Relaxed structures: In0.6875Ga0.3125As0.1875P0.8125/GaAs0.5P0.5 on GaAs(001)

Each layer is strained to the substrate's lattice, and an alloy is one quasirandom cell.

Bulk In0.6875Ga0.3125As0.1875P0.8125, strained in its (001) plane (3 As, 5 Ga, 11 In and 13 P atoms), relaxed in r2SCAN+rVV10:
32
Lattice="7.9917 0 0 0 7.9917 0 0 0 11.8354" pbc="T T T"
In 7.939 0.022 0.616
In 4.013 4.012 0.707
Ga 7.96 3.984 0.664
In 4.057 7.972 0.655
P 1.871 4.001 2.104
P 6.11 3.987 2.132
P 6.009 0 2.208
As 1.991 7.984 2.177
In 1.949 2.042 3.731
In 6.029 2.009 3.689
In 1.947 5.947 3.745
In 6.037 5.977 3.701
P 4.013 2.026 5.178
P 4.008 5.964 5.204
P 7.957 1.909 5.302
P 7.971 6.08 5.327
In 4.06 0.014 6.702
Ga 7.933 0.008 6.71
In 4.027 3.979 6.749
In 7.965 3.986 6.737
As 1.893 0.087 8.154
P 1.992 3.911 8.214
P 6.108 7.984 8.242
P 6.007 4.007 8.303
Ga 1.917 2.043 9.609
Ga 6.069 2.009 9.573
Ga 6.043 5.984 9.615
In 1.972 5.961 9.655
As 4.003 2.001 10.893
P 7.977 2.108 11.006
P 4.118 5.987 10.975
P 7.889 5.89 11.091

A superlattice of the two layers (18 As, 30 Ga, 18 In and 30 P atoms), relaxed in r2SCAN:
96
Lattice="7.9917 0 0 0 7.9917 0 0 0 34.0823" pbc="T T T"
In 4.022 7.95 0.663
In 7.968 7.985 0.697
Ga 0.005 4.003 0.768
In 3.98 4.028 0.782
P 1.879 4.003 2.211
P 6.102 4.011 2.168
P 5.983 7.971 2.214
As 2.01 7.984 2.253
In 6.02 2.001 3.69
In 6.026 5.986 3.746
In 1.957 2.035 3.803
In 1.957 5.956 3.818
P 4.032 2.024 5.215
P 7.938 1.906 5.323
P 4.015 5.965 5.26
P 7.962 6.084 5.36
In 4.064 0.019 6.738
Ga 7.925 0.01 6.73
In 4.033 3.974 6.785
In 7.961 3.984 6.753
As 1.887 0.09 8.163
P 1.987 3.912 8.231
P 6.013 4.007 8.325
P 6.112 7.985 8.258
Ga 1.909 2.04 9.615
Ga 6.073 2.005 9.577
Ga 6.045 5.99 9.621
In 1.971 5.969 9.663
As 4.004 1.985 10.876
P 7.971 2.102 11.007
P 4.122 6.003 10.969
P 7.885 5.898 11.095
In 7.93 0.026 12.46
In 4.023 4.006 12.491
Ga 7.951 3.983 12.477
In 4.073 7.979 12.497
P 1.888 3.997 13.861
P 6.094 3.974 13.933
As 1.994 7.989 13.996
P 6.013 0.015 14.07
In 6.019 2.039 15.542
In 1.969 2.074 15.504
In 1.966 5.916 15.504
In 6.022 5.949 15.503
P 3.981 2.036 17.026
P 3.991 5.955 17.01
P 0.012 2.024 17.092
P 0.002 5.97 17.071
Ga 0.009 7.983 18.332
Ga 3.985 7.989 18.27
Ga 0.036 4.009 18.397
Ga 3.959 3.999 18.356
P 2.012 4.007 19.713
As 5.98 4.003 19.738
As 2.016 7.982 19.713
As 5.974 7.983 19.701
Ga 2.006 2.052 21.046
Ga 5.986 1.992 21.1
Ga 2.044 5.941 21.083
Ga 5.943 5.999 21.132
As 0.017 2.011 22.465
As 3.979 2.01 22.475
As 0.013 5.982 22.462
P 3.978 5.98 22.458
Ga 3.993 4.049 23.839
Ga 3.942 7.936 23.794
Ga 0.055 7.989 23.84
Ga 0.002 3.999 23.886
P 2.014 4.011 25.169
P 5.976 4.012 25.169
P 2.014 7.976 25.164
As 5.979 7.978 25.162
Ga 2.051 1.995 26.446
Ga 5.938 2.047 26.493
Ga 5.988 5.947 26.537
Ga 2.003 5.995 26.492
As 0.015 2.005 27.812
P 3.978 2.002 27.825
P 0.015 5.983 27.809
P 3.98 5.99 27.825
Ga 3.937 3.998 29.129
Ga 0 7.936 29.145
Ga 3.994 7.989 29.134
Ga 0.059 4.047 29.168
P 2.01 4.011 30.509
As 5.983 4.01 30.473
As 1.992 7.978 30.545
As 5.998 7.975 30.55
Ga 6.011 2.037 31.885
Ga 1.98 2.063 31.859
Ga 2.037 5.929 31.907
Ga 5.953 5.95 31.935
As 3.99 2.031 33.221
P 3.988 5.952 33.233
As 0.005 2.111 33.303
As 0.006 5.879 33.292
